Relaxed surfaces of CaMn2Nb3O9 (P3c1)

Miller indices refer to the conventional cell with roughly a = 5.5 Å, c = 14.2 Å. A slab's termination, or an adsorbate's site, needn't be the most stable one. Unless it was free, the lattice is the bulk crystal's, which may come from another functional.

A (0001) slab (2 Ca, 4 Mn, 6 Nb and 18 O atoms, net moment 16 μB), relaxed in r2SCAN with the first 10 atoms held:
30
Lattice="5.4005 0 0 -2.7002 4.6769 0 0 0 28.4666" pbc="T T F"
Nb 2.7 1.559 12.25
O 1.627 0.165 13.257
O 4.444 1.327 13.257
O 2.029 3.186 13.257
Mn 0 3.118 13.907
Nb 0 0 14.559
O 0.664 1.582 15.625
O -1.662 3.311 15.625
O 0.998 4.461 15.625
Mn 2.7 1.559 16.264
Nb 0 0 8.148
O -0.826 1.676 8.37
O 1.662 3.124 8.37
O -0.836 4.554 8.37
Mn 2.7 1.559 9.293
Nb 0 3.118 9.743
O 3.11 0.032 10.94
O 1.174 1.968 10.94
O 3.818 2.677 10.94
Ca 0 0 11.417
Nb 0 3.118 16.86
O 2.174 0.06 17.909
O 4.261 1.852 17.909
O 1.666 2.764 17.909
Ca 0 0 18.676
Nb 2.7 1.559 19.381
O 3.625 0.159 20.209
O 1.026 1.458 20.209
O 3.45 3.059 20.209
Mn 0 3.118 20.353

A (01-12) slab (6 Ca, 12 Mn, 18 Nb and 54 O atoms, net moment 42 μB), relaxed in r2SCAN with the first 30 atoms held:
90
Lattice="5.4005 0 0 0 16.9196 0 0 0 25.2134" pbc="T T F"
O 3.656 0.792 11.431
O 4.402 3.618 11.407
O 4.444 9.252 11.431
O 3.698 12.078 11.407
O 3.761 6.525 11.561
O 4.34 14.985 11.561
Nb 2.7 2.61 11.817
Nb 0 5.413 11.828
Nb 2.7 8.284 11.794
Nb 0 11.07 11.817
Nb 2.7 13.873 11.828
Nb 0 16.744 11.794
O 1.159 6.985 12.254
O 1.541 15.445 12.254
O 1.073 1.434 12.399
O 1.662 4.254 12.366
O 1.627 9.894 12.399
O 1.038 12.714 12.366
Mn 0 2.929 13.476
Mn 2.7 5.754 13.473
Mn 2.7 11.389 13.476
Mn 0 14.214 13.473
Ca 0 8.442 13.561
Ca 2.7 16.901 13.561
O 3.371 2.35 13.779
O 4.736 5.21 13.806
O 3.181 8.001 13.785
O 4.73 10.81 13.779
O 3.364 13.67 13.806
O 4.92 16.461 13.785
O 1.505 1.151 7.432
O 1.195 9.611 7.432
O 1.153 4.01 7.606
O 1.547 12.47 7.606
O 1.525 6.803 7.72
O 1.175 15.263 7.72
Nb 0.046 5.535 7.949
Nb 2.654 13.995 7.949
Nb 2.525 2.635 8.111
Nb 0.175 11.095 8.111
O 3.879 4.153 8.23
O 4.222 12.612 8.23
O 4.082 7.076 8.35
Nb 2.485 8.384 8.3
O 4.019 15.536 8.35
Nb 0.215 16.844 8.3
O 4.205 1.411 8.5
O 3.896 9.871 8.5
Mn 5.202 2.991 9.547
Mn 2.899 11.451 9.547
Ca 2.699 5.476 9.705
Mn 4.921 8.356 9.725
Ca 0.001 13.936 9.705
Mn 3.18 16.816 9.725
O 1.847 2.941 9.938
O 0.384 5.47 9.884
O 0.854 11.401 9.938
O 2.316 13.93 9.884
O 1.571 8.379 9.986
O 1.13 16.839 9.986
O 1.671 6.283 15.179
O 1.029 14.743 15.179
O 0.932 3.432 15.28
O 1.768 11.892 15.28
O 1.615 0.73 15.354
O 1.086 9.19 15.354
Nb 2.663 2.528 15.702
Nb 2.736 8.125 15.729
Nb 0.037 10.988 15.702
Nb 5.365 16.584 15.729
Nb 5.391 5.332 15.762
Nb 2.709 13.791 15.762
O 4.295 1.235 16.216
O 4.493 7.036 16.198
O 3.806 9.695 16.216
O 3.608 15.496 16.198
O 3.728 4.152 16.295
O 4.372 12.612 16.295
Mn 2.52 5.693 17.105
Mn 0.181 14.152 17.105
Mn 2.488 0.063 17.209
Mn 0.212 8.523 17.209
O 2.157 2.084 17.541
Ca 0.012 2.78 17.499
O 0.696 4.917 17.513
O 2.028 7.664 17.513
O 0.544 10.543 17.541
Ca 2.688 11.239 17.499
O 2.005 13.377 17.513
O 0.672 16.124 17.513

A (10-10) slab (6 Ca, 12 Mn, 18 Nb and 54 O atoms, net moment 46 μB), relaxed in r2SCAN with the first 30 atoms held:
90
Lattice="5.4005 0 0 0 14.0989 0 0 0 27.889" pbc="T T F"
O 1.627 5.777 12.187
O 3.774 12.826 12.187
O 3.181 3.433 12.295
O 2.22 10.483 12.295
Nb 0 0.03 12.352
Ca 0 3.925 12.352
Nb 0 7.079 12.352
Ca 0 10.974 12.352
O 1.702 1.096 12.568
O 3.698 8.145 12.568
O 4.362 1.096 13.718
O 1.038 8.145 13.718
O 4.73 5.777 13.843
O 0.671 12.826 13.843
Nb 2.7 2.359 13.911
Mn 2.7 6.427 13.911
Nb 2.7 9.409 13.911
Mn 2.7 13.477 13.911
O 1.061 3.433 14.303
O 4.34 10.483 14.303
O 3.859 3.433 15.135
O 1.541 10.483 15.135
O 2.036 1.096 15.447
O 3.364 8.145 15.447
Mn 0 1.734 15.47
Nb 0 4.77 15.47
Mn 0 8.784 15.47
Nb 0 11.82 15.47
O 1.744 5.777 15.702
O 3.656 12.826 15.702
O 3.678 5.648 7.429
O 1.723 12.697 7.429
O 0.639 3.027 7.643
Ca 2.824 3.515 7.561
O 4.761 10.077 7.643
Ca 2.577 10.565 7.561
O 3.803 1.424 8.117
O 1.598 8.474 8.117
Nb 2.568 6.798 8.452
Nb 2.832 13.848 8.452
O 1.438 5.375 9.074
O 3.962 12.424 9.074
O 1.271 0.739 9.182
Nb 0.002 2.247 9.155
Mn 4.847 5.548 9.169
O 4.13 7.788 9.182
Nb 5.399 9.297 9.155
Mn 0.553 12.598 9.169
O 3.919 3.639 9.581
O 1.482 10.689 9.581
O 1.214 3.225 10.464
O 4.186 10.274 10.464
Nb 2.618 4.844 10.691
Nb 2.783 11.893 10.691
Mn 2.646 1.67 10.828
Mn 2.754 8.719 10.828
O 4.636 1.176 10.951
O 0.765 8.225 10.951
O 4.477 5.744 11.199
O 0.924 12.793 11.199
O 4.299 5.832 16.685
O 1.102 12.882 16.685
O 0.495 3.463 16.972
Nb 2.631 7.037 17.036
O 4.906 10.512 16.972
Nb 2.77 14.087 17.036
Ca 2.754 3.38 17.063
Ca 2.646 10.429 17.063
O 4.189 1.435 17.22
O 1.211 8.484 17.22
O 1.476 1.111 18.238
O 3.924 8.16 18.238
O 1.457 5.959 18.534
O 3.943 13.009 18.534
Nb 5.356 2.424 18.747
Mn 4.841 6.202 18.656
Nb 0.045 9.473 18.747
Mn 0.56 13.251 18.656
O 4.061 4.093 18.959
O 1.339 11.143 18.959
O 1.52 3.294 19.84
Nb 2.565 5.023 19.78
O 3.881 10.343 19.84
Nb 2.836 12.072 19.78
O 4.349 1.562 20.014
O 1.051 8.611 20.014
Mn 2.371 1.376 20.152
Mn 3.03 8.425 20.152
O 3.578 6.487 20.463
O 1.823 13.537 20.463

A (10-14) slab (8 Ca, 16 Mn, 24 Nb and 72 O atoms, net moment 60 μB), relaxed in r2SCAN with the first 48 atoms held:
120
Lattice="5.4005 0 0 0 23.4256 0 0 0 26.377" pbc="T T F"
O 3.371 2.794 11.419
O 3.181 10.597 11.431
O 2.029 14.506 11.419
O 2.22 22.31 11.431
O 2.036 6.674 11.461
Nb 2.7 8.66 11.545
O 3.364 18.386 11.461
Nb 2.7 20.373 11.545
Nb 2.7 0.889 11.594
Nb 2.7 4.768 11.562
Nb 2.7 12.602 11.594
Nb 2.7 16.481 11.562
Ca 0 10.848 11.857
Ca 0 22.56 11.857
Mn 0 3.131 11.979
Mn 0 7.039 11.984
Mn 0 14.844 11.979
Mn 0 18.752 11.984
O 0.956 1.309 12.538
O 4.402 5.238 12.543
O 4.444 13.022 12.538
O 0.998 16.95 12.543
O 1.061 8.994 12.639
O 4.34 20.707 12.639
O 3.859 8.33 13.14
O 1.541 20.042 13.14
O 3.774 0.381 13.237
O 1.662 4.319 13.235
O 1.627 12.094 13.237
O 3.738 16.032 13.235
O 0.48 6.862 14.246
O 4.73 10.771 14.234
O 4.92 18.575 14.246
O 0.671 22.484 14.234
O 4.736 2.939 14.276
O 0.664 14.651 14.276
Nb 0 1.033 14.376
Nb 0 4.925 14.36
Nb 0 8.866 14.409
Nb 0 12.746 14.376
Nb 0 16.638 14.36
Nb 0 20.579 14.409
Ca 2.7 7.113 14.672
Ca 2.7 18.825 14.672
Mn 2.7 3.304 14.799
Mn 2.7 11.109 14.794
Mn 2.7 15.017 14.799
Mn 2.7 22.822 14.794
O 1.489 4.235 7.589
O 3.912 15.948 7.589
O 3.705 0.179 7.836
O 1.695 11.892 7.836
O 5.044 2.594 8.602
O 0.357 14.307 8.602
Nb 5.177 0.729 8.792
Nb 0.267 4.721 8.796
O 0.731 6.691 8.766
Mn 3.133 10.917 8.786
Nb 0.223 12.441 8.792
Nb 5.134 16.434 8.796
O 4.669 18.404 8.766
Mn 2.268 22.629 8.786
Ca 2.762 2.855 8.872
Ca 2.639 14.568 8.872
O 5.029 10.333 9.183
O 0.372 22.046 9.183
Nb 0.378 8.57 9.279
Nb 5.023 20.283 9.279
Mn 2.726 6.688 9.402
O 2.25 9.016 9.368
Mn 2.674 18.401 9.402
O 3.151 20.729 9.368
O 3.735 4.96 9.622
O 1.666 16.673 9.622
O 1.71 1.01 9.861
O 3.69 12.722 9.861
O 1.108 4.021 10.448
O 4.328 7.866 10.443
O 4.292 15.734 10.448
O 1.072 19.579 10.443
O 4.337 0.509 10.507
O 1.064 12.222 10.507
O 1.76 1.475 15.242
O 3.64 13.188 15.242
O 3.716 5.221 15.295
O 1.757 9.264 15.27
O 1.684 16.934 15.295
O 3.644 20.976 15.27
O 4.31 0.545 15.992
O 1.106 4.53 15.961
O 4.287 8.384 15.975
O 1.09 12.258 15.992
O 4.295 16.242 15.961
O 1.113 20.096 15.975
O 1.958 7.089 17
O 3.401 10.917 17.005
O 3.443 18.802 17
O 1.999 22.63 17.005
O 3.243 3.197 17.115
Nb 2.544 9.131 17.147
O 2.158 14.91 17.115
Nb 2.856 20.844 17.147
Nb 2.587 1.263 17.161
Nb 2.813 12.975 17.161
Nb 2.664 5.222 17.342
Nb 2.736 16.935 17.342
Mn 5.252 7.547 17.582
Mn 0.078 11.41 17.635
Mn 0.149 19.26 17.582
Mn 5.322 23.123 17.635
Ca 0 3.564 17.883
Ca 0 15.277 17.883
O 4.344 5.793 17.976
O 0.915 9.537 18.017
O 1.056 17.506 17.976
O 4.486 21.25 18.017
O 0.994 1.441 18.135
O 4.406 13.154 18.135
O 1.675 4.785 18.75
O 3.725 16.498 18.75

A (0001) slab (6 Ca, 12 Mn, 18 Nb and 54 O atoms, net moment 48 μB), relaxed in r2SCAN with the first 30 atoms held:
90
Lattice="9.3539 0 0 4.6769 8.1007 0 0 0 28.4666" pbc="T T F"
Nb 6.236 0 12.25
Nb 1.559 2.7 12.25
Nb 6.236 5.4 12.25
O 7.863 0.671 13.257
O 1.327 0.956 13.257
O 4.842 1.073 13.257
O 3.186 3.371 13.257
O 6.004 3.656 13.257
O 9.519 3.774 13.257
O 7.863 6.071 13.257
O 10.68 6.357 13.257
O 4.842 6.474 13.257
Mn 3.118 0 13.907
Mn 7.795 2.7 13.907
Mn 3.118 5.4 13.907
Nb 0 0 14.559
Nb 4.677 2.7 14.559
Nb 9.354 5.4 14.559
O 3.311 1.662 15.625
O 9.138 1.702 15.625
O 6.259 2.036 15.625
O 4.461 4.402 15.625
O 7.988 4.362 15.625
O 10.936 4.736 15.625
O 9.138 7.103 15.625
O 12.665 7.063 15.625
O 6.259 7.437 15.625
Mn 6.236 0 16.264
Mn 1.559 2.7 16.264
Mn 6.236 5.4 16.264
O 7.147 1.258 8.084
O 9.368 2.86 8.084
O 6.87 3.982 8.084
Nb 9.046 0.655 8.176
Nb 5.398 2.639 8.176
Nb 8.94 4.806 8.176
O 1.577 0.712 8.715
O 4.505 0.979 8.715
O 3.753 3.697 8.666
O 10.679 5.702 8.666
O 7.949 6.41 8.715
O 4.275 6.802 8.666
Mn 1.872 2.763 9.212
Mn 6.025 5.64 9.212
Mn 10.811 7.798 9.212
Nb 7.795 2.7 9.668
Nb 3.118 5.4 9.721
Nb 3.118 0 9.84
O 11.353 4.185 10.899
O 4.73 5.039 10.899
O 11.979 6.977 10.899
O 6.671 1.48 11.029
O 2.78 1.625 10.957
O 9.413 2.337 11.029
O 7.3 4.284 11.029
O 6.557 6.995 10.957
O 9.371 7.581 10.957
Ca 9.271 0.057 11.365
Ca 4.768 2.743 11.365
Ca 9.346 5.3 11.365
Nb 3.118 0 16.858
Nb 7.795 2.7 16.863
Nb 3.118 5.4 16.856
O 4.737 0.528 17.911
O 7.441 1.033 17.905
O 1.851 1.138 17.911
O 9.416 3.227 17.905
O 2.766 3.736 17.911
O 6.528 3.84 17.905
O 4.736 5.927 17.911
O 7.443 6.435 17.911
O 11.207 6.538 17.911
Ca 9.353 0 18.679
Ca 4.678 2.701 18.679
Ca 9.354 5.399 18.679
Nb 1.561 2.699 19.38
Nb 6.236 5.403 19.38
Nb 10.911 8.1 19.38
O 6.137 1.674 20.207
O 9.512 1.778 20.207
O 3.06 1.95 20.211
O 10.812 4.373 20.209
O 4.837 4.477 20.209
O 7.735 4.649 20.207
O 6.135 7.075 20.211
O 9.513 7.176 20.211
O 12.412 7.351 20.209
Mn 3.118 5.4 20.349
Mn 3.118 0 20.351
Mn 7.795 2.7 20.36
